Relaxed structures from a DFT study of Mn on Ir's site at the 1/2⟨110⟩ 60° dislocation in Ir (Fm-3m)

They can include metastable forms and reference structures, such as a clean host or a free molecule. Learned potentials proposed many of the starting structures, and made any amorphous part.

The defect in the dipole's cell (Ir629Mn, net moment 2.7 μB), relaxed in PBEsol with the first 426 atoms held:
630
Lattice="41.2196 0 -0.6772 1.2199 26.5685 0.7014 0 0 8.1259" pbc="T T T"
Ir 24.336 1.26 -0.314
Ir 26.027 3.374 -0.24
Ir 32.51 5.323 -0.163
Ir 27.737 5.492 -0.171
Ir 22.82 5.698 -0.175
Ir 40.429 3.069 -0.131
Ir 37.247 5.254 -0.142
Ir 34.148 7.5 -0.118
Ir 38.822 7.468 -0.115
Ir 29.502 7.641 -0.119
Ir 24.94 7.872 -0.109
Ir 20.484 8.04 -0.073
Ir 35.735 9.694 -0.085
Ir 40.367 9.702 -0.11
Ir 31.114 9.81 -0.072
Ir 26.536 10.019 -0.053
Ir 16.011 7.983 0.024
Ir 21.998 10.23 -0.01
Ir 28.119 12.183 -0.007
Ir 23.564 12.403 0.025
Ir 17.475 10.246 0.074
Ir 19.005 12.484 0.07
Ir 25.146 14.57 0.064
Ir 15.953 14.682 0.139
Ir 20.551 14.695 0.09
Ir 22.118 16.889 0.12
Ir 12.946 10.178 0.213
Ir 14.444 12.432 0.158
Ir 11.351 14.57 0.23
Ir 23.715 19.074 0.159
Ir 11.497 7.925 0.259
Ir 9.859 12.287 0.304
Ir 23.893 25.694 0.313
Ir 8.376 9.992 0.387
Ir 5.27 12.09 0.448
Ir 6.76 14.384 0.36
Ir 2.274 7.549 0.544
Ir 6.922 7.704 0.468
Ir 3.773 9.811 0.503
Ir 2.463 0.949 0.604
Ir 3.997 3.19 0.607
Ir 0.762 5.301 0.563
Ir 5.506 5.436 0.586
Ir 0.671 11.952 0.553
Ir 7.292 1.122 0.678
Ir 8.803 3.365 0.669
Ir 10.305 5.602 0.677
Ir 12.145 1.304 0.775
Ir 17.028 1.386 0.948
Ir 13.699 3.519 0.879
Ir 21.9 1.357 1.022
Ir 18.641 3.585 1.041
Ir 23.597 3.489 1.104
Ir 15.245 5.711 1.092
Ir 34.88 5.274 1.2
Ir 39.614 5.263 1.228
Ir 30.131 5.398 1.186
Ir 25.317 5.599 1.183
Ir 20.22 5.746 1.175
Ir 36.484 7.469 1.239
Ir 41.159 7.496 1.235
Ir 31.819 7.558 1.235
Ir 27.206 7.746 1.238
Ir 18.258 8.008 1.315
Ir 22.705 7.995 1.259
Ir 33.421 9.737 1.276
Ir 38.051 9.682 1.26
Ir 28.818 9.905 1.289
Ir 24.265 10.141 1.319
Ir 19.733 10.259 1.379
Ir 25.842 12.299 1.363
Ir 21.284 12.469 1.398
Ir 22.851 14.649 1.43
Ir 5.482 23.209 1.39
Ir 6.988 25.452 1.382
Ir 13.752 7.978 1.495
Ir 15.216 10.219 1.49
Ir 16.726 12.467 1.462
Ir 13.652 14.636 1.533
Ir 18.251 14.704 1.465
Ir 24.428 16.827 1.468
Ir 15.171 16.891 1.512
Ir 19.802 16.921 1.481
Ir 12.038 19.034 1.535
Ir 16.707 19.131 1.51
Ir 21.382 19.122 1.511
Ir 8.789 21.141 1.481
Ir 13.537 21.285 1.504
Ir 18.272 21.353 1.531
Ir 10.291 23.387 1.456
Ir 15.081 23.522 1.514
Ir 11.82 25.629 1.454
Ir 12.154 12.372 1.579
Ir 9.054 14.484 1.645
Ir 10.546 16.768 1.584
Ir 7.398 18.868 1.626
Ir 23.007 21.306 1.554
Ir 24.653 23.467 1.613
Ir 19.867 23.557 1.579
Ir 16.652 25.742 1.564
Ir 21.483 25.749 1.647
Ir 9.222 7.81 1.74
Ir 10.664 10.097 1.656
Ir 7.565 12.187 1.735
Ir 5.95 16.577 1.71
Ir 6.079 9.893 1.807
Ir 4.466 14.286 1.794
Ir 1.602 3.119 1.934
Ir 3.131 5.362 1.928
Ir 4.603 7.618 1.871
Ir 1.461 9.747 1.895
Ir 2.972 12.011 1.86
Ir 4.875 1.031 1.997
Ir 6.399 3.274 1.99
Ir 7.892 5.521 1.958
Ir 9.719 1.218 2.072
Ir 11.224 3.461 2.081
Ir 14.583 1.353 2.225
Ir 19.468 1.397 2.347
Ir 16.165 3.555 2.34
Ir 12.782 5.647 2.277
Ir 24.336 1.26 2.395
Ir 21.138 3.581 2.435
Ir 26.027 3.374 2.469
Ir 32.51 5.323 2.546
Ir 27.737 5.492 2.538
Ir 17.706 5.741 2.507
Ir 22.82 5.698 2.534
Ir 40.429 3.069 2.577
Ir 37.247 5.254 2.567
Ir 34.148 7.5 2.59
Ir 38.822 7.468 2.594
Ir 29.502 7.641 2.589
Ir 24.94 7.872 2.6
Ir 20.484 8.04 2.636
Ir 35.735 9.694 2.624
Ir 40.367 9.702 2.598
Ir 31.114 9.81 2.636
Ir 16.011 7.983 2.732
Ir 26.536 10.019 2.656
Ir 21.998 10.23 2.698
Ir 28.119 12.183 2.702
Ir 23.564 12.403 2.733
Ir 4.559 25.355 2.693
Ir 17.475 10.246 2.783
Ir 19.005 12.484 2.778
Ir 25.146 14.57 2.772
Ir 15.953 14.682 2.848
Ir 20.551 14.695 2.799
Ir 17.486 16.921 2.847
Ir 22.118 16.889 2.828
Ir 6.395 21.055 2.807
Ir 11.166 21.22 2.848
Ir 7.888 23.301 2.78
Ir 12.688 23.464 2.837
Ir 9.407 25.544 2.772
Ir 12.946 10.178 2.922
Ir 14.444 12.432 2.867
Ir 11.351 14.57 2.938
Ir 12.857 16.839 2.896
Ir 9.711 18.96 2.923
Ir 14.371 19.093 2.871
Ir 19.045 19.142 2.863
Ir 23.715 19.074 2.867
Ir 15.905 21.333 2.87
Ir 20.639 21.343 2.898
Ir 17.475 23.554 2.904
Ir 14.233 25.7 2.857
Ir 11.497 7.925 2.968
Ir 9.859 12.287 3.013
Ir 8.244 16.68 2.993
Ir 22.258 23.529 2.953
Ir 23.893 25.694 3.022
Ir 19.07 25.762 2.969
Ir 8.376 9.992 3.096
Ir 6.76 14.384 3.069
Ir 5.106 18.754 3.079
Ir 6.922 7.704 3.177
Ir 3.773 9.811 3.212
Ir 5.27 12.09 3.156
Ir 2.463 0.949 3.312
Ir 3.997 3.19 3.316
Ir 0.762 5.301 3.272
Ir 5.506 5.436 3.295
Ir 2.274 7.549 3.253
Ir 0.671 11.952 3.262
Ir 7.292 1.122 3.386
Ir 8.803 3.365 3.377
Ir 10.305 5.602 3.386
Ir 12.145 1.304 3.484
Ir 13.699 3.519 3.587
Ir 17.028 1.386 3.657
Ir 21.9 1.357 3.731
Ir 18.641 3.585 3.749
Ir 23.597 3.489 3.813
Ir 15.245 5.711 3.801
Ir 34.88 5.274 3.908
Ir 39.614 5.263 3.937
Ir 30.131 5.398 3.894
Ir 25.317 5.599 3.892
Ir 20.22 5.746 3.883
Ir 36.484 7.469 3.947
Ir 41.159 7.496 3.944
Ir 31.819 7.558 3.943
Ir 27.206 7.746 3.947
Ir 18.258 8.008 4.023
Ir 22.705 7.995 3.968
Ir 33.421 9.737 3.985
Ir 38.051 9.682 3.968
Ir 28.818 9.905 3.998
Ir 24.265 10.141 4.028
Ir 19.733 10.259 4.088
Ir 25.842 12.299 4.071
Ir 21.284 12.469 4.106
Ir 22.851 14.649 4.139
Ir 5.482 23.209 4.098
Ir 6.988 25.452 4.091
Ir 13.752 7.978 4.203
Ir 15.216 10.219 4.199
Ir 16.726 12.467 4.17
Ir 13.652 14.636 4.241
Ir 18.251 14.704 4.174
Ir 24.428 16.827 4.177
Ir 15.171 16.891 4.221
Ir 19.802 16.921 4.19
Ir 12.038 19.034 4.244
Ir 16.707 19.132 4.218
Ir 21.382 19.122 4.219
Ir 8.789 21.141 4.19
Ir 13.537 21.285 4.213
Ir 18.272 21.353 4.239
Ir 10.291 23.387 4.164
Ir 15.081 23.522 4.222
Ir 11.82 25.629 4.163
Ir 12.154 12.372 4.288
Ir 10.546 16.768 4.292
Ir 7.398 18.868 4.335
Ir 23.007 21.306 4.263
Ir 24.653 23.467 4.322
Ir 19.867 23.557 4.287
Ir 16.652 25.742 4.273
Ir 9.222 7.81 4.449
Ir 10.664 10.097 4.365
Ir 7.565 12.187 4.444
Ir 9.054 14.484 4.353
Ir 5.95 16.577 4.419
Ir 21.483 25.749 4.355
Ir 6.079 9.893 4.516
Ir 4.466 14.286 4.503
Ir 1.602 3.119 4.642
Ir 3.131 5.362 4.637
Ir 4.603 7.618 4.579
Ir 1.461 9.747 4.604
Ir 2.972 12.011 4.569
Ir 4.875 1.031 4.705
Ir 6.399 3.274 4.699
Ir 7.892 5.521 4.667
Ir 9.719 1.218 4.78
Ir 11.224 3.461 4.79
Ir 14.583 1.353 4.933
Ir 16.165 3.555 5.048
Ir 12.782 5.647 4.985
Ir 24.336 1.26 5.103
Ir 19.468 1.397 5.056
Ir 21.138 3.581 5.144
Ir 26.027 3.374 5.178
Ir 27.737 5.492 5.246
Ir 17.706 5.741 5.216
Ir 22.82 5.698 5.243
Ir 40.429 3.069 5.286
Ir 32.51 5.323 5.254
Ir 37.247 5.254 5.275
Ir 34.148 7.5 5.299
Ir 38.822 7.468 5.302
Ir 29.502 7.641 5.298
Ir 24.94 7.872 5.308
Ir 20.484 8.04 5.344
Ir 35.735 9.694 5.333
Ir 40.367 9.702 5.307
Ir 31.114 9.81 5.345
Ir 16.011 7.983 5.441
Ir 26.536 10.019 5.365
Ir 21.998 10.23 5.407
Ir 28.119 12.183 5.411
Ir 23.564 12.403 5.442
Ir 4.559 25.355 5.402
Ir 17.475 10.246 5.492
Ir 19.005 12.484 5.487
Ir 25.146 14.57 5.481
Ir 20.551 14.695 5.508
Ir 22.118 16.889 5.537
Ir 6.395 21.055 5.516
Ir 7.888 23.301 5.489
Ir 12.688 23.464 5.546
Ir 9.407 25.544 5.481
Ir 12.946 10.178 5.63
Ir 14.444 12.432 5.576
Ir 11.351 14.57 5.647
Ir 15.953 14.682 5.556
Ir 12.857 16.839 5.605
Ir 17.486 16.921 5.556
Ir 9.711 18.96 5.631
Ir 14.371 19.093 5.58
Ir 19.045 19.142 5.572
Ir 23.715 19.074 5.576
Ir 11.166 21.22 5.557
Ir 15.905 21.333 5.579
Ir 20.639 21.343 5.607
Ir 17.475 23.554 5.613
Ir 14.233 25.7 5.565
Ir 11.497 7.925 5.676
Ir 9.859 12.287 5.722
Ir 8.244 16.68 5.702
Ir 22.258 23.529 5.662
Ir 23.893 25.694 5.73
Ir 19.07 25.762 5.678
Ir 8.376 9.992 5.804
Ir 6.76 14.384 5.778
Ir 5.106 18.754 5.788
Ir 6.922 7.704 5.885
Ir 3.773 9.811 5.921
Ir 5.27 12.09 5.865
Ir 2.463 0.949 6.021
Ir 3.997 3.19 6.024
Ir 0.762 5.301 5.981
Ir 5.506 5.436 6.003
Ir 2.274 7.549 5.961
Ir 0.671 11.952 5.971
Ir 7.292 1.122 6.095
Ir 8.803 3.365 6.086
Ir 10.305 5.602 6.094
Ir 12.145 1.304 6.192
Ir 13.699 3.519 6.296
Ir 17.028 1.386 6.366
Ir 21.9 1.357 6.439
Ir 23.597 3.489 6.521
Ir 18.641 3.585 6.458
Ir 15.245 5.711 6.509
Ir 34.88 5.274 6.617
Ir 39.614 5.263 6.645
Ir 30.131 5.398 6.603
Ir 25.317 5.599 6.6
Ir 20.22 5.746 6.592
Ir 36.484 7.469 6.656
Ir 41.159 7.496 6.652
Ir 31.819 7.558 6.652
Ir 27.206 7.746 6.655
Ir 18.258 8.008 6.732
Ir 22.705 7.995 6.677
Ir 33.421 9.737 6.694
Ir 38.051 9.682 6.677
Ir 28.818 9.905 6.707
Ir 24.265 10.141 6.737
Ir 19.733 10.259 6.796
Ir 25.842 12.299 6.78
Ir 21.284 12.469 6.815
Ir 22.851 14.649 6.848
Ir 5.482 23.209 6.807
Ir 6.988 25.452 6.799
Ir 13.752 7.978 6.912
Ir 15.216 10.219 6.908
Ir 16.726 12.467 6.879
Ir 18.251 14.704 6.882
Ir 24.428 16.827 6.886
Ir 15.171 16.891 6.929
Ir 19.802 16.921 6.899
Ir 16.707 19.132 6.927
Ir 21.382 19.122 6.928
Ir 8.789 21.141 6.899
Ir 13.537 21.285 6.922
Ir 18.272 21.353 6.948
Ir 10.291 23.387 6.873
Ir 15.081 23.522 6.931
Ir 11.82 25.629 6.871
Ir 12.154 12.372 6.997
Ir 13.652 14.636 6.95
Ir 10.546 16.768 7.001
Ir 7.398 18.868 7.043
Ir 12.038 19.034 6.952
Ir 23.007 21.306 6.971
Ir 24.653 23.467 7.03
Ir 19.867 23.557 6.996
Ir 16.652 25.742 6.982
Ir 10.664 10.097 7.074
Ir 9.054 14.484 7.062
Ir 5.95 16.577 7.128
Ir 21.483 25.749 7.064
Ir 9.222 7.81 7.158
Ir 6.079 9.893 7.224
Ir 7.565 12.187 7.153
Ir 4.466 14.286 7.211
Ir 3.131 5.362 7.346
Ir 4.603 7.618 7.288
Ir 1.461 9.747 7.313
Ir 2.972 12.011 7.277
Ir 4.875 1.031 7.414
Ir 1.602 3.119 7.351
Ir 6.399 3.274 7.407
Ir 7.892 5.521 7.376
Ir 9.719 1.218 7.489
Ir 11.224 3.461 7.498
Ir 14.583 1.353 7.642
Ir 12.782 5.647 7.694
Ir 19.468 1.397 7.765
Ir 16.165 3.555 7.757
Ir 21.138 3.581 7.852
Ir 17.706 5.741 7.925
Ir 4.559 25.355 8.11
Ir 6.395 21.055 8.225
Ir 7.888 23.301 8.198
Ir 9.407 25.544 8.19
Ir 12.857 16.839 8.313
Ir 17.486 16.921 8.265
Ir 9.711 18.96 8.34
Ir 14.371 19.093 8.289
Ir 19.045 19.142 8.28
Ir 11.166 21.22 8.266
Ir 15.905 21.333 8.287
Ir 20.639 21.343 8.316
Ir 12.688 23.464 8.254
Ir 17.475 23.554 8.321
Ir 14.233 25.7 8.274
Ir 8.244 16.68 8.411
Ir 22.258 23.529 8.371
Ir 19.07 25.762 8.387
Ir 5.106 18.754 8.497
Ir 34.021 0.868 -0.26
Ir 29.192 1.039 -0.292
Ir 38.842 0.85 -0.191
Ir 35.643 3.056 -0.192
Ir 30.856 3.168 -0.223
Ir 37.292 11.903 -0.064
Ir 38.823 14.134 -0.054
Ir 40.338 16.379 -0.076
Ir 41.804 18.628 -0.058
Ir 32.693 11.985 -0.032
Ir 34.266 14.16 0.002
Ir 29.709 14.351 0.036
Ir 35.822 16.366 0.027
Ir 31.287 16.513 0.08
Ir 26.728 16.741 0.107
Ir 37.301 18.617 0.097
Ir 32.87 18.664 0.14
Ir 28.341 18.903 0.156
Mn 35.167 20.847 0.213
Ir 30.177 21.051 0.21
Ir 25.382 21.24 0.206
Ir 40.241 20.883 0.271
Ir 36.818 22.991 0.337
Ir 31.914 23.154 0.283
Ir 27.055 23.38 0.269
Ir 28.733 25.498 0.338
Ir 3.664 16.477 0.445
Ir 38.475 25.218 0.431
Ir 33.602 25.272 0.367
Ir 2.171 14.21 0.516
Ir 41.782 23.072 0.469
Ir 36.429 0.844 1.122
Ir 31.611 0.939 1.075
Ir 26.766 1.15 1.052
Ir 33.252 3.096 1.144
Ir 28.448 3.264 1.123
Ir 38.034 3.048 1.187
Ir 34.992 11.925 1.308
Ir 39.59 11.915 1.265
Ir 30.401 12.074 1.334
Ir 36.545 14.126 1.331
Ir 41.103 14.161 1.254
Ir 38.079 16.362 1.335
Ir 3.972 20.987 1.34
Ir 2.132 25.279 1.271
Ir 31.986 14.241 1.374
Ir 27.43 14.466 1.405
Ir 33.557 16.406 1.411
Ir 39.546 18.62 1.395
Ir 29.014 16.633 1.45
Ir 35.083 18.588 1.465
Ir 30.62 18.789 1.505
Ir 26.036 19.001 1.513
Ir 32.616 20.936 1.569
Ir 37.799 20.864 1.594
Ir 27.768 21.153 1.563
Ir 29.473 23.275 1.629
Ir 34.343 23.03 1.657
Ir 39.325 23.041 1.743
Ir 36.025 25.21 1.744
Ir 31.164 25.383 1.703
Ir 26.309 25.605 1.682
Ir 2.839 18.654 1.85
Ir 40.913 25.243 1.848
Ir 0.051 0.889 1.905
Ir 1.385 16.41 1.884
Ir 34.021 0.87 2.448
Ir 29.19 1.04 2.416
Ir 1.491 20.938 2.429
Ir 38.85 0.855 2.519
Ir 35.643 3.056 2.516
Ir 30.857 3.165 2.487
Ir 37.292 11.904 2.645
Ir 40.339 16.38 2.633
Ir 41.806 18.626 2.648
Ir 32.692 11.983 2.676
Ir 38.823 14.136 2.654
Ir 34.265 14.157 2.71
Ir 29.709 14.352 2.744
Ir 35.822 16.349 2.735
Ir 3.049 23.118 2.666
Ir 31.288 16.512 2.788
Ir 26.727 16.74 2.815
Ir 37.301 18.596 2.799
Ir 32.864 18.652 2.845
Ir 28.339 18.902 2.864
Ir 35.259 20.864 2.881
Ir 30.157 21.05 2.923
Ir 25.381 21.24 2.915
Ir 40.263 20.885 2.985
Ir 36.834 23.009 3.038
Ir 31.901 23.153 2.995
Ir 27.055 23.38 2.978
Ir 28.732 25.499 3.046
Ir 38.466 25.213 3.136
Ir 33.593 25.278 3.082
Ir 2.171 14.21 3.225
Ir 3.664 16.477 3.154
Ir 41.788 23.08 3.177
Ir 36.431 0.844 3.829
Ir 31.614 0.931 3.786
Ir 26.766 1.151 3.761
Ir 28.448 3.264 3.831
Ir 38.034 3.048 3.896
Ir 33.252 3.095 3.853
Ir 34.992 11.926 4.016
Ir 39.59 11.916 3.974
Ir 30.401 12.073 4.043
Ir 36.544 14.132 4.042
Ir 41.103 14.16 3.962
Ir 38.082 16.363 4.044
Ir 2.134 25.281 3.98
Ir 31.986 14.239 4.083
Ir 27.431 14.466 4.114
Ir 33.557 16.404 4.12
Ir 39.547 18.623 4.105
Ir 3.97 20.985 4.05
Ir 29.014 16.632 4.159
Ir 35.082 18.581 4.183
Ir 30.618 18.789 4.214
Ir 26.036 19 4.222
Ir 32.632 20.935 4.275
Ir 37.782 20.863 4.293
Ir 27.768 21.153 4.272
Ir 29.468 23.277 4.339
Ir 34.346 23.03 4.37
Ir 31.157 25.385 4.412
Ir 26.309 25.605 4.391
Ir 39.322 23.042 4.452
Ir 36.03 25.211 4.453
Ir 0.05 0.888 4.614
Ir 1.385 16.41 4.594
Ir 2.84 18.653 4.559
Ir 40.911 25.243 4.556
Ir 29.191 1.04 5.126
Ir 1.473 20.936 5.133
Ir 34.022 0.869 5.158
Ir 38.85 0.855 5.227
Ir 35.643 3.056 5.225
Ir 30.856 3.167 5.194
Ir 40.338 16.379 5.342
Ir 37.291 11.905 5.352
Ir 32.693 11.983 5.385
Ir 38.823 14.135 5.363
Ir 34.265 14.156 5.42
Ir 35.823 16.351 5.44
Ir 41.806 18.622 5.358
Ir 3.046 23.116 5.373
Ir 29.709 14.352 5.453
Ir 31.288 16.512 5.498
Ir 26.727 16.74 5.525
Ir 37.301 18.597 5.513
Ir 32.862 18.65 5.556
Ir 28.339 18.902 5.574
Ir 30.157 21.05 5.623
Ir 25.381 21.24 5.623
Ir 35.258 20.869 5.672
Ir 40.261 20.884 5.69
Ir 31.901 23.154 5.698
Ir 27.054 23.381 5.687
Ir 36.833 23.012 5.766
Ir 38.466 25.214 5.847
Ir 33.594 25.275 5.783
Ir 28.733 25.498 5.755
Ir 2.171 14.211 5.933
Ir 3.664 16.476 5.862
Ir 41.788 23.078 5.888
Ir 36.43 0.844 6.538
Ir 31.612 0.939 6.494
Ir 26.766 1.15 6.469
Ir 28.449 3.264 6.54
Ir 38.034 3.048 6.605
Ir 33.253 3.095 6.561
Ir 34.992 11.925 6.726
Ir 39.589 11.915 6.683
Ir 41.103 14.161 6.671
Ir 2.133 25.281 6.689
Ir 30.401 12.073 6.751
Ir 36.545 14.125 6.751
Ir 31.985 14.239 6.792
Ir 27.43 14.466 6.823
Ir 33.556 16.403 6.83
Ir 38.079 16.362 6.754
Ir 39.547 18.623 6.813
Ir 3.974 20.986 6.758
Ir 29.014 16.633 6.867
Ir 35.079 18.574 6.89
Ir 30.621 18.791 6.923
Ir 26.036 19.001 6.931
Ir 32.609 20.936 6.978
Ir 37.791 20.863 6.995
Ir 27.767 21.153 6.981
Ir 29.472 23.275 7.048
Ir 34.363 23.018 7.091
Ir 31.164 25.382 7.12
Ir 26.31 25.605 7.099
Ir 39.318 23.042 7.16
Ir 36.026 25.209 7.165
Ir 0.05 0.889 7.323
Ir 1.385 16.41 7.303
Ir 2.839 18.654 7.267
Ir 40.913 25.242 7.264
Ir 1.488 20.937 7.843
Ir 3.046 23.117 8.082
